Relaxed structures: amorphous Co56Fe18Ta17Cu9

A learned potential made each cell by melting and quenching, and DFT then relaxed it at 0 K.

A cell of the glass, with its volume free (56 Co, 9 Cu, 18 Fe and 17 Ta atoms), relaxed in r2SCAN:
100
Lattice="10.7425 0 0 0 10.7425 0 0 0 10.7425" pbc="T T T"
Co 2.254 9.852 0.088
Co 8.164 1.149 0.424
Co 5.908 2.028 0.745
Ta 10.337 10.705 0.811
Co 1.638 1.43 0.994
Co 1.212 3.809 0.997
Cu 8.909 7.986 0.96
Co 7.864 3.551 1.073
Ta 3.708 3.215 1.211
Co 6.298 7.995 1.203
Co 0.893 8.407 1.274
Co 3.919 0.414 1.421
Cu 9.766 4.91 1.557
Ta 1.98 6.046 1.692
Ta 3.77 8.495 1.703
Co 4.657 5.91 1.806
Ta 6.311 10.323 1.828
Fe 9.692 2.361 1.922
Ta 7.306 6.019 2.186
Fe 1.983 10.376 2.537
Co 5.769 3.755 2.648
Co 10.383 6.99 2.638
Fe 7.283 1.917 2.715
Co 8.741 0.139 2.778
Co 10.468 9.386 3.044
Fe 2.477 2.175 3.15
Fe 4.878 1.514 3.256
Cu 0.28 1.033 3.432
Ta 0.376 3.848 3.445
Co 3.014 4.475 3.381
Co 8.209 4.039 3.486
Co 5.61 7.87 3.617
Fe 1.738 8.165 3.563
Ta 8.086 8.548 3.568
Co 3.489 6.843 3.818
Cu 4.188 9.912 3.912
Co 5.332 5.396 4.146
Co 9.289 5.904 4.213
Co 6.888 0.087 4.4
Co 9.005 2.13 4.462
Co 1.126 5.97 4.562
Co 6.686 2.52 4.995
Fe 10.39 8.004 4.971
Co 1.185 9.834 5.041
Cu 2.628 0.928 5.142
Fe 7.138 6.663 5.056
Ta 4.256 3.14 5.179
Ta 9.502 10.589 5.38
Co 1.85 3.464 5.53
Co 4.995 0.709 5.724
Co 0.273 1.832 5.745
Fe 10.165 4.056 5.735
Co 3.189 5.471 5.713
Co 7.832 4.414 5.882
Fe 6.019 9.163 5.918
Fe 4.579 7.25 5.991
Co 1.849 7.596 6.233
Co 3.368 9.526 6.278
Co 5.638 4.991 6.393
Co 8.311 8.81 6.506
Ta 9.389 6.517 6.655
Co 7.247 0.481 6.841
Fe 1.113 5.229 6.952
Cu 1.256 0.233 7.161
Co 10.732 8.911 7.227
Ta 8.901 2.429 7.263
Co 6.811 7.096 7.337
Co 3.285 1.622 7.469
Ta 5.93 2.653 7.467
Co 0.793 2.903 7.811
Ta 3.306 4.059 7.845
Co 4.888 10.667 7.908
Co 2.948 6.642 8.131
Fe 7.415 4.982 8.237
Co 4.775 8.275 8.155
Cu 9.839 4.709 8.448
Fe 0.563 6.981 8.43
Co 6.876 9.314 8.369
Co 5.123 5.809 8.493
Fe 2.49 9.134 8.49
Ta 9.193 10.726 8.575
Co 8.916 7.789 8.841
Cu 0.978 0.69 9.403
Co 7.576 2.861 9.466
Co 1.235 4.881 9.523
Co 6.42 0.717 9.561
Co 4.702 2.699 9.56
Fe 0.114 8.941 9.715
Co 3.572 0.703 9.825
Co 2.241 2.72 9.778
Fe 6.845 7.265 9.803
Ta 10.14 2.722 10.154
Co 2.115 7.415 10.242
Co 5.094 9.505 10.237
Co 3.365 5.02 10.281
Co 8.376 5.441 10.354
Fe 4.425 7.13 10.372
Co 7.789 9.664 10.477
Ta 5.937 4.686 10.61
Cu 10.568 6.528 10.726

A cell of the glass, with its volume free (56 Co, 9 Cu, 18 Fe and 17 Ta atoms), relaxed in r2SCAN:
100
Lattice="10.7214 0 0 0 10.7214 0 0 0 10.7214" pbc="T T T"
Fe 7.772 9.56 0.127
Ta 1.482 0.186 0.266
Ta 9.353 1.018 0.401
Co 5.202 3.156 0.388
Fe 6.567 5.269 0.539
Co 5.402 10.012 0.517
Co 2.718 4.286 0.579
Co 7.754 3.088 0.773
Co 8.061 7.19 0.86
Co 3.934 1.119 1.03
Co 10.107 9.089 1.088
Co 10.478 6.757 1.177
Co 3.05 9.219 1.342
Co 0.476 4.54 1.5
Co 1.561 2.367 1.723
Co 4.538 5.336 1.696
Ta 2.228 6.687 1.933
Fe 4.832 7.689 1.876
Ta 6.792 1.09 2.037
Co 9.775 2.804 2.089
Co 8.717 5.103 2.052
Co 6.915 8.885 2.242
Fe 3.908 2.94 2.394
Co 0.073 0.596 2.591
Co 8.733 10.154 2.616
Cu 6.262 3.734 2.76
Fe 4.889 10.093 2.774
Co 9.22 7.683 2.991
Fe 0.754 8.77 3.038
Ta 2.505 0.318 3.121
Co 2.393 4.464 3.104
Ta 6.883 6.434 3.171
Ta 0.084 5.7 3.689
Co 3.328 8.496 3.663
Co 4.967 1.527 3.843
Co 8.98 1.315 3.98
Fe 4.328 6.047 4.02
Cu 0.532 2.871 4.079
Ta 8.658 3.771 4.174
Co 5.603 8.364 4.293
Co 6.658 10.61 4.285
Co 2.119 6.821 4.497
Co 7.903 8.568 4.675
Co 9.907 9.914 4.688
Co 4.563 3.707 4.795
Fe 2.866 2.129 4.959
Co 6.534 4.8 5.029
Co 0.923 0.661 5.098
Co 6.911 2.257 5.138
Fe 8.647 6.216 5.114
Cu 4.133 10.271 5.164
Co 10.478 7.732 5.267
Co 2.162 4.479 5.364
Co 10.458 4.49 5.906
Ta 1.836 9.126 5.883
Co 8.153 0.11 5.984
Cu 4.077 7.842 6.005
Co 5.025 1.346 6.372
Ta 6.638 6.824 6.361
Ta 9.602 2.063 6.477
Cu 4.046 5.608 6.594
Cu 1.23 6.414 6.585
Fe 6.247 9.541 6.604
Co 1.243 2.662 6.686
Co 8.859 8.577 6.802
Co 3.587 3.205 7.015
Fe 5.781 3.881 7.049
Cu 8.147 4.168 7.014
Fe 10.621 10.296 7.052
Fe 2.608 0.81 7.177
Fe 7.021 1.816 7.555
Ta 9.524 6.213 7.627
Co 4.007 9.662 7.58
Co 2.028 4.672 7.817
Fe 0.441 8.104 8.087
Co 10.57 3.822 8.296
Co 2.677 7.304 8.29
Cu 5.057 7.439 8.287
Ta 8.413 10.654 8.459
Co 4.903 2.15 8.643
Co 7.493 8.175 8.61
Co 1.883 9.836 8.62
Co 0.192 1.265 8.708
Co 7.058 5.897 8.883
Co 5.909 9.978 8.963
Co 8.785 2.465 9.101
Ta 4.356 4.844 9.213
Co 6.796 3.649 9.291
Ta 2.355 2.654 9.37
Co 3.777 0.474 9.534
Co 10.36 9.798 9.601
Ta 1.17 5.716 9.845
Fe 9.518 7.59 9.818
Co 3.725 8.923 9.894
Fe 6.629 1.254 10.139
Ta 9.082 4.861 10.271
Co 0.22 2.961 10.485
Fe 3.582 6.746 10.543
Cu 5.974 7.675 10.463
Co 1.382 8.239 10.539

A cell of the glass, with its volume free (56 Co, 9 Cu, 18 Fe and 17 Ta atoms), relaxed in r2SCAN:
100
Lattice="10.7277 0 0 0 10.7277 0 0 0 10.7277" pbc="T T T"
Ta 7.03 6.859 0.22
Co 2.546 7.226 0.205
Cu 0.264 10.472 0.162
Co 2.746 4.767 0.315
Fe 6.46 10.132 0.281
Ta 5.614 4.253 0.417
Co 4.282 0.428 0.641
Fe 8.618 2.916 0.812
Co 1.928 1.327 1.005
Co 0.62 5.758 1.004
Co 2.441 9.62 0.98
Co 0.902 3.359 1.215
Co 0.44 8.207 1.213
Co 8.603 5.148 1.334
Ta 4.697 8.316 1.317
Co 9.12 7.381 1.534
Cu 9.381 9.846 1.705
Co 4.006 5.916 1.782
Fe 3.38 3.019 1.943
Co 10.162 1.526 1.98
Co 5.595 1.96 1.999
Fe 7.739 0.902 2.144
Co 6.272 6.21 2.603
Fe 2.14 7.373 2.611
Ta 7.337 8.741 2.572
Co 3.373 0.623 2.768
Co 10.096 3.946 2.829
Co 1.94 4.774 2.849
Co 5.523 10.395 2.775
Ta 0.925 10.286 2.951
Ta 7.288 3.626 3.143
Co 4.927 4.26 3.128
Co 0.018 6.254 3.199
Co 3.421 9.136 3.384
Cu 1.482 2.193 3.494
Fe 8.372 6.152 3.572
Co 9.635 8.325 3.73
Co 4.034 6.381 4.015
Co 5.535 8.054 4.034
Co 9.15 10.612 4.027
Fe 9.238 2.195 4.202
Co 6.845 1.004 4.326
Ta 4.552 2.112 4.461
Fe 1.03 8.431 4.687
Co 3.199 4.169 4.799
Co 2.439 0.141 4.924
Co 1.932 6.191 4.936
Co 8.789 4.515 5.117
Fe 6.066 5.307 5.072
Co 4.969 10.261 5.093
Ta 0.525 3.95 5.185
Cu 7.255 9.343 5.17
Cu 10.359 6.553 5.535
Fe 0.215 0.857 5.557
Ta 3.327 8.419 5.695
Fe 7.035 2.935 5.771
Co 2.387 2.21 5.937
Fe 9.697 9.244 5.969
Ta 8 6.877 6.091
Fe 8.199 0.621 6.293
Co 3.879 5.907 6.431
Fe 5.633 7.628 6.366
Co 9.414 2.603 6.553
Co 4.793 3.707 6.6
Cu 5.613 1.274 6.798
Cu 1.261 9.513 6.959
Co 2.094 4.501 7.127
Co 1.521 6.901 7.104
Cu 3.328 0.007 7.233
Co 7.751 4.511 7.272
Co 5.484 9.664 7.388
Co 7.848 8.983 7.535
Co 0.739 2.279 7.644
Ta 10.097 5.021 7.757
Co 10.153 7.783 7.803
Fe 3.413 2.373 8.011
Ta 10.073 0.116 8.223
Ta 5.883 5.682 8.237
Ta 3.609 7.482 8.399
Co 8.052 6.789 8.538
Co 5.858 3.028 8.614
Cu 7.237 0.231 8.698
Ta 8.478 2.54 8.781
Co 3.685 4.642 8.853
Co 4.904 0.714 9.088
Co 1.345 5.879 9.279
Co 6.099 8.441 9.25
Fe 2.154 0.64 9.433
Co 1.681 3.413 9.432
Ta 1.128 8.611 9.448
Co 3.724 9.547 9.696
Co 7.772 4.658 9.783
Ta 8.79 8.945 9.965
Fe 9.787 6.508 10.066
Fe 10.703 1.961 10.186
Co 10.199 4.22 10.162
Co 4.676 6.43 10.312
Co 3.862 2.534 10.366
Co 6.485 1.838 10.556
Co 8.692 0.679 10.659

A cell of the glass, with its volume free (56 Co, 9 Cu, 18 Fe and 17 Ta atoms), relaxed in r2SCAN:
100
Lattice="10.7196 0 0 0 10.7196 0 0 0 10.7196" pbc="T T T"
Co 6.804 6.281 0.104
Fe 9.067 0.273 0.219
Co 5.068 8.776 0.198
Fe 2.838 1.666 0.407
Co 6.674 3.768 0.533
Fe 0.193 6.041 0.501
Co 3.863 4.08 0.673
Ta 10.434 8.858 0.821
Co 4.847 0.244 0.963
Co 2.575 9.936 0.951
Co 6.882 1.42 1.146
Co 9.048 2.645 1.316
Fe 8.631 5.095 1.287
Cu 4.224 6.557 1.255
Co 1.895 7.65 1.258
Co 7.353 9.804 1.457
Co 8.583 7.444 1.629
Co 0.172 3.906 1.805
Co 2.068 5.293 1.777
Fe 6.309 7.728 1.91
Ta 0.6 0.779 2.062
Co 5.951 5.209 2.235
Ta 4.955 2.544 2.264
Co 3.859 8.706 2.332
Co 2.265 2.812 2.427
Fe 3.206 0.522 2.825
Co 7.417 3.435 2.915
Ta 10.69 6.77 2.975
Fe 9.383 9.349 2.974
Ta 8.406 1.013 3.082
Co 3.843 4.809 3.189
Co 1.243 9.225 3.262
Ta 5.658 10.219 3.337
Co 2.655 6.946 3.481
Co 9.48 4.245 3.635
Ta 7.842 6.09 3.725
Co 0.03 2.33 3.936
Co 7.399 8.619 3.896
Ta 5.101 7.057 4.109
Ta 1.399 4.516 4.215
Co 6.29 1.726 4.361
Co 3.734 2.727 4.525
Co 10.23 0.063 4.566
Cu 3.373 9.331 4.606
Ta 5.827 4.136 4.775
Ta 1.96 0.963 4.953
Co 9.875 8.399 4.987
Cu 8.402 2.584 5.229
Co 1.247 7.263 5.221
Co 9.901 6.007 5.346
Fe 4.701 0.611 5.551
Ta 7.623 10.539 5.619
Fe 3.545 4.991 5.761
Co 5.586 8.98 5.896
Co 1.145 9.47 5.855
Cu 10.283 3.823 6.003
Co 3.53 7.416 6.049
Ta 7.845 7.51 6.18
Co 1.89 3.115 6.312
Cu 7.693 4.771 6.428
Co 5.674 6.322 6.387
Cu 10.591 1.486 6.465
Co 1.377 5.472 6.695
Co 4.07 2.466 6.901
Co 9.702 9.871 6.854
Ta 6.548 2.322 7.117
Cu 3.353 9.828 7.083
Co 10.379 7.645 7.402
Co 5.383 4.432 7.644
Co 5.597 0.042 7.66
Co 1.995 7.687 7.703
Co 9.502 5.474 7.756
Fe 8.955 2.99 7.855
Co 7.457 9.076 7.909
Co 3.693 6.135 8.045
Co 1.083 9.861 8.071
Cu 8.069 0.557 8.155
Co 0.531 3.35 8.265
Ta 2.228 1.458 8.382
Co 7.176 6.505 8.397
Ta 5.243 8.183 8.363
Fe 3.016 3.992 8.567
Fe 10.268 0.992 8.761
Fe 0.757 5.641 8.907
Co 7.353 4.334 9.033
Co 9.569 9.329 9.153
Fe 3.948 10.593 9.489
Co 0.717 7.883 9.619
Ta 5.109 2.353 9.683
Co 5.08 5.215 9.815
Co 9.197 6.755 9.771
Fe 2.961 8.41 9.789
Fe 8.022 2.211 9.93
Cu 6.526 10.645 9.912
Co 9.703 4.152 10.051
Fe 2.687 6.043 10.206
Fe 7.621 8.438 10.239
Co 1.024 10.592 10.237
Co 1.614 3.846 10.504
Co 0.161 2.11 10.618
